Relaxed surfaces of Sr2MnSn2O8 (C2/m)

Miller indices refer to the conventional cell with roughly a = 11.7 Å, b = 6.4 Å, c = 5.1 Å, beta = 109.7°. A slab's termination, or an adsorbate's site, needn't be the most stable one. Unless it was free, the lattice is the bulk crystal's, which may come from another functional.

A (100) slab with H2O added as an adsorbate (2 H, 4 Mn, 33 O, 8 Sn and 8 Sr atoms), relaxed in r2SCAN+U with the first 16 atoms held:
55
Lattice="8.2101 0 0 -1.866 7.9952 0 0 0 25.827" pbc="T T F"
Sr 1.838 2.331 6.775
Sr 5.008 6.327 6.771
O 0.056 0.086 7.543
O 3.23 4.085 7.542
O 2.896 0.656 7.88
O 5.447 1.709 7.866
O -0.036 2.983 7.878
O 6.069 4.656 7.881
O 0.411 5.706 7.868
O 3.138 6.98 7.878
Mn 4.459 0.463 8.932
Sn 7.316 1.437 8.856
Sn 4.76 3.467 8.858
Mn -0.577 4.46 8.933
Sn 2.28 5.436 8.857
Sn -0.279 7.463 8.858
O 6.05 0.302 9.988
O 3.946 1.974 9.989
O 6.612 3.174 9.956
O 1.011 4.307 9.99
O -1.089 5.972 9.993
O 1.577 7.175 9.954
O 0.668 0.859 10.057
O 3.838 4.853 10.061
Sr 1.973 2.512 11.332
Sr 5.147 6.495 11.334
Sr 5.625 1.914 11.991
Sr 0.615 5.956 11.996
O 1.947 7.621 13.238
O 3.661 2.502 13.325
O 6.934 3.55 13.271
O 1.55 4.144 13.341
O -1.376 6.443 13.324
O 6.621 0.131 13.35
O 1.005 1.263 13.358
O 4.165 5.28 13.387
Mn 3.138 4 14.406
Mn -1.859 7.969 14.367
Sn 2.889 0.997 14.457
Sn 0.297 2.995 14.469
Sn 6.02 4.948 14.457
Sn 3.466 7.013 14.486
O -0.27 7.769 15.394
O 7.689 1.43 15.468
O 2.162 2.736 15.457
O 4.705 3.787 15.454
O 2.579 5.484 15.455
O 5.364 6.718 15.472
O 4.427 0.41 15.763
O -0.672 4.326 15.783
Sr 5.821 2.146 16.593
Sr 0.673 6.092 16.651
H 6.028 6.963 17.099
H 0.637 0.082 17.223
O -1.561 7.343 17.772

A (100) slab with NH3 added as an adsorbate (3 H, 4 Mn, 1 N, 32 O, 8 Sn and 8 Sr atoms), relaxed in r2SCAN+U with the first 16 atoms held:
56
Lattice="8.2101 0 0 -1.866 7.9952 0 0 0 25.827" pbc="T T F"
Sr 1.838 2.331 6.775
Sr 5.008 6.327 6.771
O 0.056 0.086 7.543
O 3.23 4.085 7.542
O 2.896 0.656 7.88
O 5.447 1.709 7.866
O -0.036 2.983 7.878
O 6.069 4.656 7.881
O 0.411 5.706 7.868
O 3.138 6.98 7.878
Mn 4.459 0.463 8.932
Sn 7.316 1.437 8.856
Sn 4.76 3.467 8.858
Mn -0.577 4.46 8.933
Sn 2.28 5.436 8.857
Sn -0.279 7.463 8.858
O 6.049 0.302 9.988
O 3.944 1.974 9.989
O 6.612 3.174 9.956
O 1.012 4.305 9.99
O -1.089 5.971 9.993
O 1.576 7.174 9.955
O 0.668 0.858 10.058
O 3.839 4.853 10.06
Sr 1.972 2.506 11.336
Sr 5.147 6.495 11.334
Sr 5.62 1.912 11.991
Sr 0.612 5.949 11.995
O 1.937 7.606 13.247
O 3.656 2.484 13.332
O 6.929 3.543 13.272
O 1.545 4.135 13.343
O -1.379 6.44 13.323
O 6.614 0.13 13.352
O 1.001 1.256 13.367
O 4.162 5.268 13.377
Mn 3.136 3.989 14.403
Mn 6.345 7.961 14.382
Sn 2.873 0.98 14.465
Sn 0.291 2.985 14.47
Sn 6.018 4.948 14.452
Sn 3.466 7.004 14.482
O -0.286 7.753 15.405
O 7.68 1.427 15.474
O 2.159 2.729 15.463
O 4.699 3.79 15.451
O 2.593 5.47 15.453
O 5.357 6.711 15.469
O 4.413 0.388 15.773
O -0.68 4.315 15.783
Sr 5.801 2.144 16.556
Sr 0.687 6.079 16.627
H 6.117 6.903 17.241
H 0.632 0.159 17.713
N -1.453 7.201 17.994
H 6.232 7.236 18.859

A (100) slab with NH3 added as an adsorbate (3 H, 4 Mn, 1 N, 32 O, 8 Sn and 8 Sr atoms), relaxed in r2SCAN+U with the first 16 atoms held:
56
Lattice="8.2101 0 0 -1.866 7.9952 0 0 0 25.827" pbc="T T F"
Sr 1.838 2.331 6.775
Sr 5.008 6.327 6.771
O 0.056 0.086 7.543
O 3.23 4.085 7.542
O 2.896 0.656 7.88
O 5.447 1.709 7.866
O -0.036 2.983 7.878
O 6.069 4.656 7.881
O 0.411 5.706 7.868
O 3.138 6.98 7.878
Mn 4.459 0.463 8.932
Sn 7.316 1.437 8.856
Sn 4.76 3.467 8.858
Mn -0.577 4.46 8.933
Sn 2.28 5.436 8.857
Sn -0.279 7.463 8.858
O 6.049 0.303 9.988
O 3.945 1.974 9.989
O 6.612 3.175 9.955
O 1.012 4.305 9.99
O -1.089 5.972 9.993
O 1.576 7.174 9.955
O 0.668 0.859 10.058
O 3.839 4.854 10.06
Sr 1.974 2.508 11.335
Sr 5.146 6.498 11.334
Sr 5.627 1.919 11.99
Sr 0.612 5.949 11.995
O 1.94 7.607 13.245
O 3.662 2.487 13.331
O 6.936 3.552 13.275
O 1.553 4.14 13.343
O -1.38 6.448 13.32
O 6.614 0.137 13.353
O 1.002 1.263 13.365
O 4.168 5.272 13.379
Mn 3.142 3.992 14.402
Mn 6.346 7.967 14.38
Sn 2.876 0.983 14.46
Sn 0.298 2.994 14.473
Sn 6.024 4.956 14.457
Sn 3.469 7.005 14.481
O -0.283 7.755 15.397
O 7.688 1.434 15.476
O 2.166 2.73 15.462
O 4.707 3.793 15.45
O 2.597 5.471 15.454
O 5.36 6.719 15.47
O 4.412 0.387 15.773
O -0.671 4.326 15.785
Sr 5.802 2.142 16.554
Sr 0.694 6.093 16.63
H 6.123 6.957 17.271
H 0.678 0.227 17.621
N -1.419 7.297 17.981
H 6.292 7.41 18.856

A (100) slab (4 Mn, 32 O, 8 Sn and 8 Sr atoms), relaxed in r2SCAN+U with the first 16 atoms held:
52
Lattice="8.2101 0 0 -1.866 7.9952 0 0 0 25.827" pbc="T T F"
Sr 1.838 2.331 6.775
Sr 5.008 6.327 6.771
O 0.056 0.086 7.543
O 3.23 4.085 7.542
O 2.896 0.656 7.88
O 5.447 1.709 7.866
O -0.036 2.983 7.878
O 6.069 4.656 7.881
O 0.411 5.706 7.868
O 3.138 6.98 7.878
Mn 4.459 0.463 8.932
Sn 7.316 1.437 8.856
Sn 4.76 3.467 8.858
Mn -0.577 4.46 8.933
Sn 2.28 5.436 8.857
Sn -0.279 7.463 8.858
O 6.049 0.304 9.989
O 3.946 1.975 9.989
O 6.613 3.175 9.955
O 1.012 4.303 9.99
O -1.089 5.971 9.992
O 1.576 7.174 9.955
O 0.667 0.857 10.058
O 3.841 4.856 10.058
Sr 1.973 2.503 11.336
Sr 5.15 6.5 11.335
Sr 5.632 1.934 11.991
Sr 0.602 5.941 11.991
O 6.606 0.137 13.336
O 3.66 2.473 13.334
O 6.937 3.576 13.271
O 1.555 4.139 13.339
O -1.371 6.46 13.337
O 1.913 7.591 13.265
O 1 1.265 13.372
O 4.168 5.265 13.371
Mn 3.147 3.982 14.394
Mn 6.326 7.975 14.394
Sn 2.855 0.978 14.47
Sn 0.291 3 14.469
Sn 6.019 4.97 14.467
Sn 3.468 7.006 14.47
O 7.646 1.456 15.446
O 4.711 3.783 15.443
O 2.609 5.463 15.448
O -0.317 7.784 15.446
O 2.161 2.737 15.46
O 5.339 6.729 15.459
O 4.39 0.366 15.784
O -0.667 4.342 15.79
Sr 5.785 2.124 16.557
Sr 0.73 6.102 16.551
